Relaxed structures: R-3c Zr3O(10-11) on Fm-3m HgF2(100)

2 cells of Zr3O(10-11) on 4 of HgF2(100), with [1-210] along [001]; the film is strained by +2.0% and −1.8% in the plane and +0.0% along its normal. The learned potential PET-MAD placed the film on the substrate, for up to three pairs of terminations. DFT then relaxed up to 6 Å on each side of the interface, with the rest of the substrate held and the rest of the film rigid, and the same atoms of each slab alone.

The interface (64 F, 32 Hg, 10 O and 30 Zr atoms), relaxed in r2SCAN+rVV10:
136
Lattice="3.9174 3.9174 0 -7.8347 7.8347 0 0 0 48" pbc="T T F"
F -1.977 4.426 7.337
F 1.94 4.426 7.337
F -5.895 8.344 7.337
F -1.977 8.344 7.337
Hg -1.966 2.237 8.463
Hg 1.951 2.237 8.463
Hg -5.883 6.154 8.463
Hg -1.966 6.154 8.463
F -0.007 1.932 9.887
F -1.964 3.822 9.935
F 1.953 3.822 9.935
F -3.925 5.849 9.887
F -0.007 5.849 9.887
F -5.882 7.74 9.935
F -1.964 7.74 9.935
F -3.925 9.766 9.887
Hg -0.002 3.913 11.288
Hg -3.919 7.831 11.288
Hg -0.002 7.831 11.288
Hg -3.919 11.748 11.288
F 0 1.959 12.67
F -1.959 3.917 12.67
F 1.959 3.917 12.67
F -3.917 5.876 12.67
F 0 5.876 12.67
F -5.876 7.835 12.67
F -1.959 7.835 12.67
F -3.917 9.793 12.67
Hg -1.959 1.959 14.055
Hg 1.959 1.959 14.055
Hg -5.876 5.876 14.055
Hg -1.959 5.876 14.055
F 0 1.959 15.44
F -1.959 3.917 15.44
F 1.959 3.917 15.44
F -3.917 5.876 15.44
F 0 5.876 15.44
F -5.876 7.835 15.44
F -1.959 7.835 15.44
F -3.917 9.793 15.44
Hg 0 0 16.825
Hg -3.917 3.917 16.825
Hg 0 3.917 16.825
Hg -3.917 7.835 16.825
F 0 1.959 18.21
F -1.959 3.917 18.21
F 1.959 3.917 18.21
F -3.917 5.876 18.21
F 0 5.876 18.21
F -5.876 7.835 18.21
F -1.959 7.835 18.21
F -3.917 9.793 18.21
Hg -1.959 1.959 19.595
Hg 1.959 1.959 19.595
Hg -5.876 5.876 19.595
Hg -1.959 5.876 19.595
F 0 1.959 20.98
F -1.959 3.917 20.98
F 1.959 3.917 20.98
F -3.917 5.876 20.98
F 0 5.876 20.98
F -5.876 7.835 20.98
F -1.959 7.835 20.98
F -3.917 9.793 20.98
Hg 0 0 22.365
Hg -3.917 3.917 22.365
Hg 0 3.917 22.365
Hg -3.917 7.835 22.365
F -2.014 3.83 23.724
F 2.026 3.892 23.71
F -0.082 5.821 23.659
F -3.948 5.943 23.72
F -5.908 7.96 23.777
F -3.829 9.769 23.768
F -1.893 7.928 24.11
F 0.068 2.024 24.151
Hg -2.054 5.787 24.986
Hg 1.871 5.787 25.032
Hg -5.912 6.045 25.195
Hg -5.714 9.777 25.228
F -0.243 6.184 26.272
F 1.567 3.943 26.408
F -1.677 3.721 26.454
F -3.859 5.464 26.461
F -5.232 7.792 26.565
F -3.907 10.424 26.575
F -0.062 2.001 27.982
Hg -0.117 4.585 28.004
Hg -3.357 3.686 28.06
F -2.54 8.258 28.242
Hg -4.458 6.648 28.413
Hg 3.032 3.562 28.476
F -5.928 8.757 29.113
Zr 0.628 2.433 29.817
F -1.884 6.175 29.764
Zr -1.537 8.325 29.948
F -1.555 2.28 30.326
F -2.993 9.886 30.325
Zr 0.161 5.845 30.517
Zr -5.793 7.683 30.897
O -3.523 4.036 31.195
O -5.494 9.904 31.311
Zr 2.621 4.195 31.512
Zr -3.054 6.122 31.635
Zr -1.669 3.383 32.374
Zr -3.627 9.179 32.373
Zr -0.852 7.758 33.047
Zr 1.111 1.837 33.098
O -1.046 1.485 33.461
O -3.021 7.331 33.519
Zr 0.673 5.022 33.921
Zr -5.188 6.949 33.964
Zr 3.461 3.536 34.659
Zr -2.415 5.475 34.703
Zr -0.939 2.705 35.404
Zr -2.883 8.568 35.418
O -0.542 4.881 35.858
O -6.419 6.84 35.858
Zr -0.159 7.069 36.275
Zr -6.035 9.027 36.275
Zr 1.317 4.283 37.036
Zr -4.559 6.241 37.036
Zr -1.781 4.749 37.752
Zr -3.739 10.625 37.752
O 1.959 2.415 38.194
O -3.917 4.373 38.194
Zr -0.174 1.973 38.602
Zr -2.132 7.849 38.602
Zr 0.633 6.397 39.318
Zr -5.243 8.356 39.318
Zr 2.162 3.73 40.038
Zr -3.714 5.689 40.038
O -1.505 1.883 40.446
O -3.464 7.76 40.446
Zr -0.981 3.885 40.661
Zr -2.94 9.761 40.661

The strained slab of R-3c Zr3O(10-11) alone (10 O and 30 Zr atoms), relaxed in r2SCAN+rVV10:
40
Lattice="3.9174 3.9174 0 -7.8347 7.8347 0 0 0 24" pbc="T T F"
Zr 0.377 2.468 6.773
Zr -1.581 8.344 6.773
Zr 0.16 5.678 7.432
Zr -5.716 7.637 7.432
O -3.583 4.007 7.707
O -5.542 9.883 7.707
Zr 2.768 4.173 8.174
Zr -3.108 6.131 8.174
Zr -1.669 3.333 8.885
Zr -3.627 9.209 8.885
Zr 1.111 1.823 9.643
Zr -0.847 7.699 9.643
O -1.054 1.461 10.099
O -3.013 7.337 10.099
Zr 0.698 4.996 10.514
Zr -5.178 6.955 10.514
Zr 3.469 3.484 11.247
Zr -2.407 5.443 11.247
Zr -0.93 2.671 11.977
Zr -2.889 8.548 11.977
O -0.538 4.856 12.424
O -6.414 6.815 12.424
Zr -0.155 7.044 12.84
Zr -6.031 9.002 12.84
Zr 1.321 4.258 13.601
Zr -4.555 6.216 13.601
Zr -1.776 4.724 14.317
Zr -3.735 10.6 14.317
O 1.964 2.39 14.758
O -3.912 4.349 14.758
Zr -0.169 1.948 15.167
Zr -2.128 7.824 15.167
Zr 0.638 6.372 15.883
Zr -5.238 8.331 15.883
Zr 2.167 3.706 16.603
Zr -3.709 5.664 16.603
O -1.5 1.859 17.01
O -3.459 7.735 17.01
Zr -0.977 3.86 17.226
Zr -2.935 9.736 17.226

The interface (64 F, 32 Hg, 10 O and 30 Zr atoms), relaxed in r2SCAN+rVV10:
136
Lattice="3.9174 3.9174 0 -7.8347 7.8347 0 0 0 48" pbc="T T F"
F -1.977 4.426 7.184
F 1.94 4.426 7.184
F -5.895 8.344 7.184
F -1.977 8.344 7.184
Hg -1.966 2.237 8.311
Hg 1.951 2.237 8.311
Hg -5.883 6.154 8.311
Hg -1.966 6.154 8.311
F -0.007 1.932 9.734
F -3.925 5.849 9.734
F -0.007 5.849 9.734
F -3.925 9.766 9.734
F -1.964 3.822 9.783
F 1.953 3.822 9.783
F -5.882 7.74 9.783
F -1.964 7.74 9.783
Hg -0.002 3.913 11.136
Hg -3.919 7.831 11.136
Hg -0.002 7.831 11.136
Hg -3.919 11.748 11.136
F 0 1.959 12.517
F -1.959 3.917 12.517
F 1.959 3.917 12.517
F -3.917 5.876 12.517
F 0 5.876 12.517
F -5.876 7.835 12.517
F -1.959 7.835 12.517
F -3.917 9.793 12.517
Hg -1.959 1.959 13.902
Hg 1.959 1.959 13.902
Hg -5.876 5.876 13.902
Hg -1.959 5.876 13.902
F 0 1.959 15.287
F -1.959 3.917 15.287
F 1.959 3.917 15.287
F -3.917 5.876 15.287
F 0 5.876 15.287
F -5.876 7.835 15.287
F -1.959 7.835 15.287
F -3.917 9.793 15.287
Hg 0 0 16.672
Hg -3.917 3.917 16.672
Hg 0 3.917 16.672
Hg -3.917 7.835 16.672
F 0 1.959 18.057
F -1.959 3.917 18.057
F 1.959 3.917 18.057
F -3.917 5.876 18.057
F 0 5.876 18.057
F -5.876 7.835 18.057
F -1.959 7.835 18.057
F -3.917 9.793 18.057
Hg -1.959 1.959 19.442
Hg 1.959 1.959 19.442
Hg -5.876 5.876 19.442
Hg -1.959 5.876 19.442
F 0 1.959 20.827
F -1.959 3.917 20.827
F 1.959 3.917 20.827
F -3.917 5.876 20.827
F 0 5.876 20.827
F -5.876 7.835 20.827
F -1.959 7.835 20.827
F -3.917 9.793 20.827
Hg 0 0 22.212
Hg -3.917 3.917 22.212
Hg 0 3.917 22.212
Hg -3.917 7.835 22.212
F -3.857 5.817 23.493
F -0.028 5.922 23.542
F -2.025 7.844 23.537
F -5.85 7.828 23.582
F -0.2 1.887 23.716
F 1.88 3.858 23.758
F -1.924 3.958 23.776
F -3.863 9.869 23.978
Hg 1.804 1.979 24.942
Hg -5.726 5.767 24.884
Hg -1.95 5.88 24.954
Hg 1.796 5.898 25.024
F 0.028 4.717 26.028
F -3.94 6.559 26.001
F -1.488 7.74 26.206
F -2.51 3.357 26.772
Hg -6.097 7.992 26.886
F -4.323 10.459 27.556
Hg -3.173 8.058 27.875
Hg -1.066 4.84 28.003
F 2.369 5.003 27.956
F 0.928 2.588 28.191
F -4.525 5.391 28.367
Zr 2.468 3.418 29.047
Hg 0.713 6.777 29.037
Zr -3.345 5.873 29.836
F -3.485 10.871 30.001
F -5.269 9.207 30.147
F -1.798 7.248 30.25
F -1.012 1.258 30.484
O 0.937 3.438 30.609
Zr -1.1 3.507 31.041
O -4.981 5.436 30.952
Zr -3.128 8.908 30.959
Zr -0.366 7.419 31.844
Zr 1.408 1.72 31.952
Zr 1.459 4.779 32.255
Zr -4.796 6.705 32.597
O -4.467 8.921 32.819
O -2.339 3.081 32.854
Zr -2.023 5.261 33.429
Zr -4.039 11.055 33.477
Zr -0.487 2.469 34.154
Zr -2.534 8.325 34.161
Zr 0.315 6.785 34.812
Zr -5.616 8.741 34.893
O 0.036 0.568 35.327
O -1.893 6.449 35.316
Zr 1.799 4.071 35.759
Zr -4.077 6.03 35.759
Zr -1.303 4.559 36.478
Zr -3.262 10.435 36.478
Zr 0.189 1.793 37.232
Zr -1.769 7.669 37.232
O 0.59 3.954 37.638
O -5.286 5.913 37.638
Zr 0.989 6.124 38.053
Zr -4.887 8.083 38.053
Zr 2.454 3.313 38.889
Zr -3.421 5.272 38.889
Zr -0.631 3.845 39.52
Zr -2.59 9.721 39.52
O -2.749 3.383 40.01
O -4.708 9.259 40.01
Zr 0.87 1.159 40.267
Zr -1.089 7.035 40.267
Zr 1.548 5.393 40.974
Zr -4.328 7.352 40.974

The strained slab of R-3c Zr3O(10-11) alone (10 O and 30 Zr atoms), relaxed in r2SCAN+rVV10:
40
Lattice="3.9174 3.9174 0 -7.8347 7.8347 0 0 0 24" pbc="T T F"
Zr 2.76 3.839 6.712
Zr -3.116 5.798 6.712
O 0.784 3.309 6.983
O -5.092 5.268 6.983
Zr -1.294 3.028 7.387
Zr -3.253 8.905 7.387
Zr 1.38 1.567 8.134
Zr -0.578 7.443 8.134
Zr 0.873 4.666 8.79
Zr -5.004 6.625 8.79
O -2.609 2.874 9.195
O -4.568 8.75 9.195
Zr -2.25 5.051 9.65
Zr -4.209 10.927 9.65
Zr -0.734 2.264 10.4
Zr -2.693 8.14 10.4
Zr 0.077 6.639 11.142
Zr -5.799 8.598 11.142
O -0.149 0.384 11.573
O -2.108 6.26 11.573
Zr 1.593 3.904 12.011
Zr -4.284 5.862 12.011
Zr -1.509 4.391 12.73
Zr -3.468 10.267 12.73
Zr -0.017 1.625 13.484
Zr -1.976 7.501 13.484
O 0.383 3.786 13.89
O -5.493 5.745 13.89
Zr 0.782 5.956 14.305
Zr -5.094 7.915 14.305
Zr 2.248 3.146 15.141
Zr -3.628 5.104 15.141
Zr -0.838 3.677 15.772
Zr -2.796 9.553 15.772
O -2.955 3.215 16.261
O -4.914 9.091 16.261
Zr 0.664 0.991 16.519
Zr -1.295 6.867 16.519
Zr 1.341 5.225 17.225
Zr -4.535 7.184 17.225

The interface (64 F, 32 Hg, 10 O and 30 Zr atoms), relaxed in r2SCAN+rVV10:
136
Lattice="3.9174 3.9174 0 -7.8347 7.8347 0 0 0 48" pbc="T T F"
F -1.977 4.426 7.219
F 1.94 4.426 7.219
F -5.895 8.344 7.219
F -1.977 8.344 7.219
Hg -1.966 2.237 8.346
Hg 1.951 2.237 8.346
Hg -5.883 6.154 8.346
Hg -1.966 6.154 8.346
F -0.007 1.932 9.77
F -1.964 3.822 9.818
F 1.953 3.822 9.818
F -3.925 5.849 9.77
F -0.007 5.849 9.77
F -5.882 7.74 9.818
F -1.964 7.74 9.818
F -3.925 9.766 9.77
Hg -0.002 3.913 11.171
Hg -3.919 7.831 11.171
Hg -0.002 7.831 11.171
Hg -3.919 11.748 11.171
F 0 1.959 12.552
F -1.959 3.917 12.552
F 1.959 3.917 12.552
F -3.917 5.876 12.552
F 0 5.876 12.552
F -5.876 7.835 12.552
F -1.959 7.835 12.552
F -3.917 9.793 12.552
Hg -1.959 1.959 13.938
Hg 1.959 1.959 13.938
Hg -5.876 5.876 13.938
Hg -1.959 5.876 13.938
F 0 1.959 15.322
F -1.959 3.917 15.322
F 1.959 3.917 15.322
F -3.917 5.876 15.322
F 0 5.876 15.322
F -5.876 7.835 15.322
F -1.959 7.835 15.322
F -3.917 9.793 15.322
Hg 0 0 16.707
Hg -3.917 3.917 16.707
Hg 0 3.917 16.707
Hg -3.917 7.835 16.707
F 0 1.959 18.093
F -1.959 3.917 18.093
F 1.959 3.917 18.093
F -3.917 5.876 18.093
F 0 5.876 18.093
F -5.876 7.835 18.093
F -1.959 7.835 18.093
F -3.917 9.793 18.093
Hg -1.959 1.959 19.477
Hg 1.959 1.959 19.477
Hg -5.876 5.876 19.477
Hg -1.959 5.876 19.477
F 0 1.959 20.863
F -1.959 3.917 20.863
F 1.959 3.917 20.863
F -3.917 5.876 20.863
F 0 5.876 20.863
F -5.876 7.835 20.863
F -1.959 7.835 20.863
F -3.917 9.793 20.863
Hg 0 0 22.247
Hg -3.917 3.917 22.247
Hg 0 3.917 22.247
Hg -3.917 7.835 22.247
F -0.044 1.97 23.62
F -1.971 3.893 23.572
F -3.949 5.865 23.561
F -1.983 7.763 23.593
F 0.021 5.831 23.737
F -5.97 7.756 23.739
F 2.031 3.85 23.775
F -3.951 9.637 24.159
Hg -1.999 5.815 24.894
Hg 1.826 1.9 25.036
Hg -1.901 1.996 24.965
Hg -1.925 9.633 24.995
F -4.061 5.898 26.218
F -1.861 3.977 26.263
F -1.687 7.527 26.42
F 0.139 1.764 26.473
F 0.936 5.1 26.766
F -4.81 9.557 27.355
Hg -3.845 3.883 28.041
Hg -3.435 7.023 28.144
Hg -0.46 3.959 28.179
Hg -0.905 0.917 28.426
F -2.581 10.408 28.614
Zr -4.223 9.623 29.226
F 1.562 2.203 29.446
F 0.566 5.748 30.318
F -5.367 8.02 30.318
Zr -2.163 3.619 30.472
O -2.165 5.639 30.543
F -2.851 8.679 30.631
Zr 1.463 3.819 30.772
Zr -3.814 6.698 31.199
O -4.435 10.79 31.156
F -4.239 4.322 31.401
Zr -6.798 8.035 31.971
Zr -0.797 5.941 32.079
O -2.591 2.625 32.503
O -4.413 8.347 32.584
Zr -2.238 8.704 32.81
Zr -0.413 2.893 32.904
Zr -5.127 10.229 33.446
Zr -3.169 4.338 33.662
Zr 1.307 5.118 34.241
Zr -4.643 7.126 34.31
O 0.89 2.966 34.718
O -1.116 8.898 34.768
Zr 0.491 0.812 35.163
Zr -1.494 6.711 35.212
Zr -1.002 3.594 35.921
Zr -2.96 9.471 35.921
Zr 2.089 3.123 36.638
Zr -3.787 5.082 36.638
O -1.611 5.475 37.06
O -3.569 11.351 37.06
Zr 0.571 5.852 37.548
Zr -5.305 7.811 37.548
Zr -0.263 1.484 38.267
Zr -2.221 7.36 38.267
Zr -1.793 4.289 38.947
Zr -3.751 10.165 38.947
O 1.786 6.046 39.447
O -4.09 8.004 39.447
Zr 1.396 3.757 39.867
Zr -4.48 5.716 39.867
Zr -0.227 6.455 40.498
Zr -6.104 8.414 40.498
Zr -0.89 2.392 41.192
Zr -2.849 8.268 41.192

The strained slab of R-3c Zr3O(10-11) alone (10 O and 30 Zr atoms), relaxed in r2SCAN+rVV10:
40
Lattice="3.9174 3.9174 0 -7.8347 7.8347 0 0 0 24" pbc="T T F"
O -2.518 5.228 6.471
O -4.477 11.104 6.471
Zr -2.374 3.297 6.948
Zr -4.333 9.173 6.948
Zr 1.772 4.06 7.554
Zr -4.104 6.018 7.555
Zr -0.991 5.73 8.002
Zr -6.867 7.688 8.002
O 1.251 5.954 8.681
O -4.625 7.913 8.681
Zr -0.469 2.403 9.194
Zr -2.428 8.279 9.194
Zr -3.259 3.972 9.858
Zr -5.217 9.848 9.858
Zr 1.066 4.756 10.561
Zr -4.81 6.715 10.561
O 0.726 2.554 11.059
O -1.233 8.43 11.059
Zr 0.334 0.372 11.492
Zr -1.625 6.248 11.492
Zr -1.159 3.146 12.216
Zr -3.118 9.023 12.216
Zr 1.932 2.675 12.933
Zr -3.944 4.634 12.933
O -1.768 5.026 13.356
O -3.727 10.903 13.356
Zr 0.413 5.404 13.843
Zr -5.463 7.363 13.843
Zr -0.42 1.036 14.562
Zr -2.379 6.912 14.562
Zr -1.95 3.841 15.243
Zr -3.909 9.717 15.243
O 1.629 5.597 15.743
O -4.247 7.556 15.743
Zr 1.238 3.309 16.162
Zr -4.638 5.268 16.162
Zr -0.385 6.007 16.794
Zr -6.261 7.966 16.794
Zr -1.047 1.944 17.488
Zr -3.006 7.82 17.488
